Relaxed structures from a DFT study of Ni(cyclo[CCHCHCHCH])Cp adsorbed on Al/Ni-terminated NiAl(110)

They can include metastable forms and reference structures, such as a clean host or a free molecule. Learned potentials proposed many of the starting structures, and made any amorphous part.

A slab (Al56C10H9Ni57), relaxed in rev-vdW-DF2 with the first 56 atoms held:
132
Lattice="14.112 0 0 -4.704 11.6418 0 0 0 25" pbc="T T F"
Ni 0 0 6
Ni 7.056 0 6
Al 4.704 0.832 6
Al 11.76 0.832 6
Ni 2.352 1.663 6
Ni 9.408 1.663 6
Al 0 2.495 6
Al 7.056 2.495 6
Ni 4.704 3.326 6
Ni 11.76 3.326 6
Al 2.352 4.158 6
Al 9.408 4.158 6
Ni 0 4.989 6
Ni 7.056 4.989 6
Al -2.352 5.821 6
Al 4.704 5.821 6
Ni 2.352 6.652 6
Ni 9.408 6.652 6
Al 0 7.484 6
Al 7.056 7.484 6
Ni -2.352 8.316 6
Ni 4.704 8.316 6
Al 2.352 9.147 6
Al 9.408 9.147 6
Ni 0 9.979 6
Ni 7.056 9.979 6
Al -2.352 10.81 6
Al 4.704 10.81 6
Ni 3.528 0 8.037
Ni 10.584 0 8.037
Al 1.176 0.832 8.037
Al 8.232 0.832 8.037
Ni 5.88 1.663 8.037
Ni 12.936 1.663 8.037
Al 3.528 2.495 8.037
Al 10.584 2.495 8.037
Ni 1.176 3.326 8.037
Ni 8.232 3.326 8.037
Al -1.176 4.158 8.037
Al 5.88 4.158 8.037
Ni 3.528 4.989 8.037
Ni 10.584 4.989 8.037
Al 1.176 5.821 8.037
Al 8.232 5.821 8.037
Ni -1.176 6.652 8.037
Ni 5.88 6.652 8.037
Al 3.528 7.484 8.037
Al 10.584 7.484 8.037
Ni 1.176 8.316 8.037
Ni 8.232 8.316 8.037
Al -1.176 9.147 8.037
Al 5.88 9.147 8.037
Ni -3.528 9.979 8.037
Ni 3.528 9.979 8.037
Al 1.176 10.81 8.037
Al 8.232 10.81 8.037
Ni 7.072 0.003 10.036
Ni 14.1 0.008 10.027
Ni 9.409 1.67 10.049
Al 7.068 2.508 10.045
Ni 11.743 3.318 10.03
Ni -0.019 4.987 10.047
Ni 9.409 6.663 10.029
Ni 0.004 9.97 10.038
Ni 7.068 9.998 10.031
Al -2.364 10.802 10.046
Al 4.714 0.822 10.07
Al 11.75 0.832 10.058
Ni 2.344 1.675 10.125
Al 0 2.506 10.108
Ni 4.709 3.339 10.096
Al 2.323 4.136 10.064
Al 9.402 4.164 10.065
Ni 7.047 5.003 10.056
Al 4.713 5.822 10.089
Al 11.742 5.82 10.055
Ni 2.381 6.628 10.085
Al -0.002 7.497 10.063
Al 7.063 7.5 10.067
Ni -2.356 8.31 10.051
Ni 4.698 8.299 10.073
Al 2.358 9.144 10.065
Al 9.413 9.157 10.065
Al 4.707 10.809 10.07
Ni 10.583 0.013 11.997
Ni 12.88 1.644 11.985
Ni 5.957 1.692 11.959
Ni 8.226 3.329 11.995
Ni 3.451 4.93 11.998
Ni 10.555 4.999 11.992
Ni -1.223 6.666 11.976
Ni 5.947 6.706 12.013
Ni 1.205 8.343 11.999
Ni 8.258 8.35 11.992
Ni -3.527 9.976 12.001
Ni 3.529 9.963 11.996
Ni -1.213 11.586 11.963
Al 1.137 0.808 12.143
Al -1.26 4.172 12.136
Al 1.084 5.901 12.089
Al 5.902 9.188 12.14
Al 8.247 0.82 12.205
Al 3.612 2.394 12.167
Al 10.566 2.507 12.21
Ni 1.105 3.416 12.164
Al 5.912 4.216 12.232
Al 8.259 5.84 12.158
Al 10.57 7.491 12.204
Al -1.167 9.135 12.198
Al 1.176 10.832 12.182
Al 8.234 10.819 12.216
Al 3.542 7.455 12.261
C 3.306 4.261 13.87
C 1.83 4.363 13.968
Ni 4.559 5.732 14.048
C 3.607 2.91 14.342
H 1.368 5.311 14.285
C 1.307 3.097 14.434
H 4.608 2.553 14.584
C 2.406 2.251 14.71
H 6.956 7.278 14.668
H 0.284 2.916 14.756
H 4.579 8.549 14.914
H 2.339 1.242 15.115
C 6.05 6.844 15.082
C 4.788 7.527 15.223
C 5.93 5.554 15.68
H 6.716 4.807 15.759
C 3.887 6.651 15.868
C 4.587 5.422 16.13
H 2.848 6.862 16.112
H 4.158 4.543 16.605

A slab (Al56C10H9Ni57), relaxed in rev-vdW-DF2 with the first 56 atoms held:
132
Lattice="14.112 0 0 -4.704 11.6418 0 0 0 25" pbc="T T F"
Ni 0 0 6
Ni 7.056 0 6
Al 4.704 0.832 6
Al 11.76 0.832 6
Ni 2.352 1.663 6
Ni 9.408 1.663 6
Al 0 2.495 6
Al 7.056 2.495 6
Ni 4.704 3.326 6
Ni 11.76 3.326 6
Al 2.352 4.158 6
Al 9.408 4.158 6
Ni 0 4.989 6
Ni 7.056 4.989 6
Al -2.352 5.821 6
Al 4.704 5.821 6
Ni 2.352 6.652 6
Ni 9.408 6.652 6
Al 0 7.484 6
Al 7.056 7.484 6
Ni -2.352 8.316 6
Ni 4.704 8.316 6
Al 2.352 9.147 6
Al 9.408 9.147 6
Ni 0 9.979 6
Ni 7.056 9.979 6
Al -2.352 10.81 6
Al 4.704 10.81 6
Ni 3.528 0 8.037
Ni 10.584 0 8.037
Al 1.176 0.832 8.037
Al 8.232 0.832 8.037
Ni 5.88 1.663 8.037
Ni 12.936 1.663 8.037
Al 3.528 2.495 8.037
Al 10.584 2.495 8.037
Ni 1.176 3.326 8.037
Ni 8.232 3.326 8.037
Al -1.176 4.158 8.037
Al 5.88 4.158 8.037
Ni 3.528 4.989 8.037
Ni 10.584 4.989 8.037
Al 1.176 5.821 8.037
Al 8.232 5.821 8.037
Ni -1.176 6.652 8.037
Ni 5.88 6.652 8.037
Al 3.528 7.484 8.037
Al 10.584 7.484 8.037
Ni 1.176 8.316 8.037
Ni 8.232 8.316 8.037
Al -1.176 9.147 8.037
Al 5.88 9.147 8.037
Ni -3.528 9.979 8.037
Ni 3.528 9.979 8.037
Al 1.176 10.81 8.037
Al 8.232 10.81 8.037
Ni 9.39 1.661 10.048
Ni 4.705 3.337 10.028
Ni 9.413 6.643 10.038
Ni 2.365 6.671 10.031
Al 7.045 7.475 10.046
Ni -2.336 8.317 10.036
Ni 4.692 8.323 10.027
Ni 0.002 9.986 10.049
Al -2.339 10.822 10.045
Ni 2.335 11.634 10.03
Ni 0.007 0.012 10.096
Al 4.698 0.838 10.065
Al 11.732 0.809 10.064
Ni 2.343 1.675 10.057
Al 0.01 2.494 10.091
Al 7.039 2.494 10.056
Ni 11.79 3.301 10.087
Al 2.359 4.173 10.066
Al 9.407 4.17 10.063
Ni -0.006 4.971 10.072
Ni 7.053 4.984 10.051
Al -2.345 5.817 10.065
Al 4.71 5.831 10.064
Al 0.003 7.482 10.071
Al 2.342 9.148 10.057
Al 9.418 9.136 10.07
Ni 7.048 9.99 10.125
Al 4.704 10.822 10.107
Ni 3.524 0.003 11.994
Ni 12.859 1.603 12.002
Ni 5.851 1.673 11.992
Ni 8.185 3.339 11.976
Ni 1.241 3.384 12.014
Ni 3.555 5.026 11.989
Ni 10.615 5.016 12.001
Ni -1.176 6.635 11.999
Ni 5.881 6.649 12
Ni 1.176 8.331 11.997
Ni 8.195 8.258 11.962
Ni -3.45 10.005 11.957
Ni 3.472 9.96 11.984
Al 8.147 0.846 12.135
Al 10.493 2.574 12.091
Al 1.194 5.866 12.138
Al 5.841 9.123 12.142
Ni 10.511 0.09 12.163
Al 1.21 0.887 12.235
Al 3.555 2.515 12.156
Al 5.866 4.165 12.203
Al 8.242 5.808 12.198
Al 3.53 7.493 12.217
Al 10.584 7.505 12.182
Al -1.16 9.136 12.204
Al 8.316 10.709 12.164
Al 1.158 10.823 12.21
Al -1.16 4.127 12.265
C 12.722 0.919 13.873
C 11.246 1.042 13.965
Ni -0.106 2.361 14.049
H 10.796 1.995 14.283
C 8.297 11.203 14.339
C 6 11.423 14.423
H 2.08 4.237 14.576
H 9.292 10.828 14.577
C 7.085 10.559 14.699
H 4.974 11.256 14.747
C 1.283 3.647 15.021
H -0.439 5.105 15.085
H 7.004 9.55 15.103
C -0.047 4.116 15.313
H 2.321 1.712 15.51
C 1.423 2.324 15.547
C -0.737 3.068 15.964
C 0.172 1.956 16.101
H 12.343 3.09 16.302
H -0.071 1 16.557

A slab (Al56C10H9Ni57), relaxed in rev-vdW-DF2 with the first 56 atoms held:
132
Lattice="14.112 0 0 -4.704 11.6418 0 0 0 25" pbc="T T F"
Ni 0 0 6
Ni 7.056 0 6
Al 4.704 0.832 6
Al 11.76 0.832 6
Ni 2.352 1.663 6
Ni 9.408 1.663 6
Al 0 2.495 6
Al 7.056 2.495 6
Ni 4.704 3.326 6
Ni 11.76 3.326 6
Al 2.352 4.158 6
Al 9.408 4.158 6
Ni 0 4.989 6
Ni 7.056 4.989 6
Al -2.352 5.821 6
Al 4.704 5.821 6
Ni 2.352 6.652 6
Ni 9.408 6.652 6
Al 0 7.484 6
Al 7.056 7.484 6
Ni -2.352 8.316 6
Ni 4.704 8.316 6
Al 2.352 9.147 6
Al 9.408 9.147 6
Ni 0 9.979 6
Ni 7.056 9.979 6
Al -2.352 10.81 6
Al 4.704 10.81 6
Ni 3.528 0 8.037
Ni 10.584 0 8.037
Al 1.176 0.832 8.037
Al 8.232 0.832 8.037
Ni 5.88 1.663 8.037
Ni 12.936 1.663 8.037
Al 3.528 2.495 8.037
Al 10.584 2.495 8.037
Ni 1.176 3.326 8.037
Ni 8.232 3.326 8.037
Al -1.176 4.158 8.037
Al 5.88 4.158 8.037
Ni 3.528 4.989 8.037
Ni 10.584 4.989 8.037
Al 1.176 5.821 8.037
Al 8.232 5.821 8.037
Ni -1.176 6.652 8.037
Ni 5.88 6.652 8.037
Al 3.528 7.484 8.037
Al 10.584 7.484 8.037
Ni 1.176 8.316 8.037
Ni 8.232 8.316 8.037
Al -1.176 9.147 8.037
Al 5.88 9.147 8.037
Ni -3.528 9.979 8.037
Ni 3.528 9.979 8.037
Al 1.176 10.81 8.037
Al 8.232 10.81 8.037
Ni 9.389 1.662 10.046
Ni 4.704 3.338 10.029
Ni 9.411 6.645 10.038
Ni 2.364 6.672 10.03
Al 7.044 7.476 10.046
Ni -2.337 8.319 10.036
Ni 4.691 8.324 10.027
Ni 0.001 9.987 10.049
Al -2.34 10.824 10.045
Ni 2.334 11.635 10.03
Ni 0.005 0.013 10.096
Al 4.697 0.838 10.066
Al 11.731 0.81 10.063
Ni 2.343 1.678 10.056
Al 0.009 2.497 10.09
Al 7.037 2.494 10.056
Ni 11.788 3.303 10.085
Al 2.358 4.174 10.067
Al 9.405 4.171 10.062
Ni -0.007 4.974 10.073
Ni 7.051 4.984 10.051
Al -2.347 5.819 10.065
Al 4.709 5.832 10.065
Al 0.003 7.484 10.07
Al 2.342 9.149 10.058
Al 9.417 9.138 10.07
Ni 7.047 9.992 10.125
Al 4.703 10.822 10.107
Ni 3.521 0.004 11.995
Ni 12.857 1.604 11.998
Ni 5.851 1.674 11.992
Ni 8.184 3.34 11.976
Ni 1.242 3.381 12.015
Ni 3.553 5.025 11.992
Ni 10.611 5.018 11.999
Ni -1.176 6.638 11.996
Ni 5.88 6.651 12
Ni 1.174 8.331 11.997
Ni 8.195 8.261 11.963
Ni -3.451 10.009 11.959
Ni 3.471 9.961 11.985
Al 8.147 0.846 12.136
Al 10.49 2.575 12.089
Al 1.196 5.864 12.139
Al 5.841 9.124 12.144
Ni 10.515 0.09 12.161
Al 1.207 0.892 12.231
Al 3.554 2.515 12.16
Al 5.864 4.166 12.204
Al 8.24 5.81 12.198
Al 3.53 7.494 12.216
Al 10.584 7.507 12.182
Al -1.162 9.137 12.205
Al 8.315 10.711 12.168
Al 1.157 10.824 12.21
Al -1.165 4.129 12.261
C 12.712 0.933 13.87
C 11.236 1.035 13.969
Ni -0.149 2.406 14.047
H 10.773 1.983 14.284
C 8.31 11.224 14.342
C 6.01 11.411 14.438
H 2.189 4.048 14.648
H 9.312 10.867 14.581
C 7.109 10.565 14.712
H 4.986 11.229 14.759
H -0.239 5.217 14.932
C 1.306 3.574 15.068
H 7.045 9.556 15.118
C 0.018 4.203 15.232
H 2.07 1.565 15.724
C 1.25 2.276 15.66
C -0.835 3.282 15.881
C -0.078 2.083 16.128
H 12.233 3.444 16.138
H -0.465 1.185 16.604

A slab (Al56C10H9Ni57), relaxed in rev-vdW-DF2 with the first 56 atoms held:
132
Lattice="14.112 0 0 -4.704 11.6418 0 0 0 25" pbc="T T F"
Ni 0 0 6
Ni 7.056 0 6
Al 4.704 0.832 6
Al 11.76 0.832 6
Ni 2.352 1.663 6
Ni 9.408 1.663 6
Al 0 2.495 6
Al 7.056 2.495 6
Ni 4.704 3.326 6
Ni 11.76 3.326 6
Al 2.352 4.158 6
Al 9.408 4.158 6
Ni 0 4.989 6
Ni 7.056 4.989 6
Al -2.352 5.821 6
Al 4.704 5.821 6
Ni 2.352 6.652 6
Ni 9.408 6.652 6
Al 0 7.484 6
Al 7.056 7.484 6
Ni -2.352 8.316 6
Ni 4.704 8.316 6
Al 2.352 9.147 6
Al 9.408 9.147 6
Ni 0 9.979 6
Ni 7.056 9.979 6
Al -2.352 10.81 6
Al 4.704 10.81 6
Ni 3.528 0 8.037
Ni 10.584 0 8.037
Al 1.176 0.832 8.037
Al 8.232 0.832 8.037
Ni 5.88 1.663 8.037
Ni 12.936 1.663 8.037
Al 3.528 2.495 8.037
Al 10.584 2.495 8.037
Ni 1.176 3.326 8.037
Ni 8.232 3.326 8.037
Al -1.176 4.158 8.037
Al 5.88 4.158 8.037
Ni 3.528 4.989 8.037
Ni 10.584 4.989 8.037
Al 1.176 5.821 8.037
Al 8.232 5.821 8.037
Ni -1.176 6.652 8.037
Ni 5.88 6.652 8.037
Al 3.528 7.484 8.037
Al 10.584 7.484 8.037
Ni 1.176 8.316 8.037
Ni 8.232 8.316 8.037
Al -1.176 9.147 8.037
Al 5.88 9.147 8.037
Ni -3.528 9.979 8.037
Ni 3.528 9.979 8.037
Al 1.176 10.81 8.037
Al 8.232 10.81 8.037
Ni 2.364 1.678 10.024
Ni 4.696 3.316 10.03
Ni 0.019 5.001 10.024
Ni 9.416 6.647 10.032
Ni 2.352 6.653 10.048
Al 7.048 7.465 10.046
Ni -2.341 8.325 10.037
Ni 4.684 8.296 10.013
Ni 0.007 9.984 10.045
Al -2.344 10.82 10.049
Ni 7.054 0 10.064
Ni 14.09 0.016 10.128
Al 4.698 0.824 10.051
Al 11.77 0.837 10.117
Ni 9.414 1.633 10.08
Al 0.002 2.503 10.081
Al 7.06 2.482 10.081
Ni 11.752 3.32 10.085
Al 2.362 4.167 10.056
Al 9.399 4.153 10.073
Ni 7.062 4.956 10.069
Al -2.338 5.836 10.05
Al 4.704 5.812 10.067
Al 0.005 7.49 10.069
Al 2.34 9.14 10.055
Al 9.417 9.142 10.064
Ni 7.068 9.989 10.093
Al 4.699 10.799 10.075
Ni 5.814 1.641 11.973
Ni 1.22 3.371 11.981
Ni 8.19 3.351 12.034
Ni 3.515 4.994 11.997
Ni 10.629 5.033 11.968
Ni 5.877 6.627 11.997
Ni -1.167 6.681 11.997
Ni 1.18 8.312 12
Ni 8.218 8.276 11.959
Ni 3.479 9.938 11.976
Ni -3.476 9.981 11.965
Ni -1.159 11.639 11.991
Ni 5.858 11.597 12.031
Al 1.247 0.847 12.13
Ni 13.012 1.713 12.109
Al 10.514 2.547 12.142
Al -1.139 4.219 12.12
Al 5.848 9.084 12.1
Al 8.165 0.816 12.232
Al 3.52 2.502 12.213
Al 5.839 4.152 12.155
Al 1.177 5.837 12.212
Al 8.244 5.83 12.156
Al 3.529 7.473 12.207
Al 10.585 7.501 12.188
Al -1.16 9.152 12.205
Al 8.29 10.718 12.243
Al 1.165 10.796 12.213
C 10.814 1.18 13.871
C 12.149 1.807 14.044
Ni 9.126 2.091 14.125
C 6.309 11.406 14.085
C 13.098 0.779 14.323
C 7.728 11.15 14.343
H 12.26 2.828 14.415
H 5.52 10.739 14.435
H -0.001 0.951 14.688
H 6.339 2.051 14.812
H 7.58 4.457 14.898
H 8.107 10.284 14.887
C 7.328 2.24 15.224
C 7.995 3.519 15.257
C 8.172 1.285 15.847
C 9.246 3.351 15.9
H 7.956 0.229 15.988
H 9.989 4.125 16.076
C 9.372 1.967 16.23
H 10.236 1.505 16.703
